Relaxed surfaces of TiSc3As4 (R-3m)

Miller indices refer to the conventional cell with roughly a = 3.8 Å, c = 37.5 Å. A slab's termination, or an adsorbate's site, needn't be the most stable one. Unless it was free, the lattice is the bulk crystal's, which may come from another functional.

A (01-18) slab with H added as an adsorbate (As48HSc36Ti12, net moment 1.8 μB), relaxed in r2SCAN with the first 64 atoms held:
97
Lattice="7.6187 0 0 0 30.5334 0 0 0 20.4249" pbc="T T F"
As 1.905 9.471 6.135
As 5.714 9.471 6.135
As 1.905 13.384 6.066
As 5.714 13.384 6.066
As 1.905 24.738 6.135
As 5.714 24.738 6.135
As 1.905 28.651 6.066
As 5.714 28.651 6.066
As 1.905 2.012 6.223
As 5.714 2.012 6.223
As 1.905 5.551 6.23
As 5.714 5.551 6.23
As 1.905 17.278 6.223
As 5.714 17.278 6.223
As 1.905 20.818 6.23
As 5.714 20.818 6.23
Sc 0 0.047 6.291
Sc 3.809 0.047 6.291
Sc 0 11.428 6.29
Sc 3.809 11.428 6.29
Sc 0 15.314 6.291
Sc 3.809 15.314 6.291
Sc 0 26.695 6.29
Sc 3.809 26.695 6.29
Sc 0 7.536 6.374
Sc 3.809 7.536 6.374
Sc 0 22.803 6.374
Sc 3.809 22.803 6.374
Ti 0 3.757 6.593
Ti 3.809 3.757 6.593
Ti 0 19.023 6.593
Ti 3.809 19.023 6.593
As 0 0.093 8.888
As 3.809 0.093 8.888
As 0 11.478 8.924
As 3.809 11.478 8.924
Sc 1.905 13.413 8.876
Sc 5.714 13.413 8.876
As 0 15.359 8.888
As 3.809 15.359 8.888
As 0 26.744 8.924
As 3.809 26.744 8.924
Sc 1.905 28.68 8.876
Sc 5.714 28.68 8.876
Ti 1.905 1.901 8.962
Ti 5.714 1.901 8.962
As 0 3.709 9.037
As 3.809 3.709 9.037
Sc 1.905 5.655 9.049
Sc 5.714 5.655 9.049
As 0 7.591 9.001
As 3.809 7.591 9.001
Sc 1.905 9.534 8.962
Sc 5.714 9.534 8.962
Ti 1.905 17.168 8.962
Ti 5.714 17.168 8.962
As 0 18.976 9.037
As 3.809 18.976 9.037
Sc 1.905 20.922 9.049
Sc 5.714 20.922 9.049
As 0 22.858 9.001
As 3.809 22.858 9.001
Sc 1.905 24.801 8.962
Sc 5.714 24.801 8.962
Ti 3.809 0.029 11.336
Ti 0 15.31 11.332
Ti 3.809 15.309 11.332
Ti 0 0.011 11.504
Sc 0 3.752 11.636
Sc 3.809 3.766 11.638
Sc 0 7.643 11.635
Sc 3.809 7.642 11.636
Sc 0 11.533 11.552
Sc 3.809 11.533 11.551
Sc 0 19.018 11.636
Sc 3.809 19.018 11.636
Sc 0 22.903 11.636
Sc 3.809 22.904 11.637
Sc 0 26.792 11.557
Sc 3.809 26.793 11.55
As 1.924 1.804 11.668
As 5.694 1.804 11.668
As 1.905 13.516 11.695
As 5.714 13.516 11.695
As 1.905 17.054 11.699
As 5.714 17.054 11.699
As 1.926 28.761 11.687
As 5.693 28.761 11.687
As 1.905 9.598 11.789
As 5.714 9.598 11.789
As 1.903 24.854 11.787
As 5.716 24.854 11.787
As 1.903 5.688 11.856
As 5.716 5.688 11.856
As 1.905 20.946 11.857
As 5.714 20.946 11.857
H 0 0.059 13.219
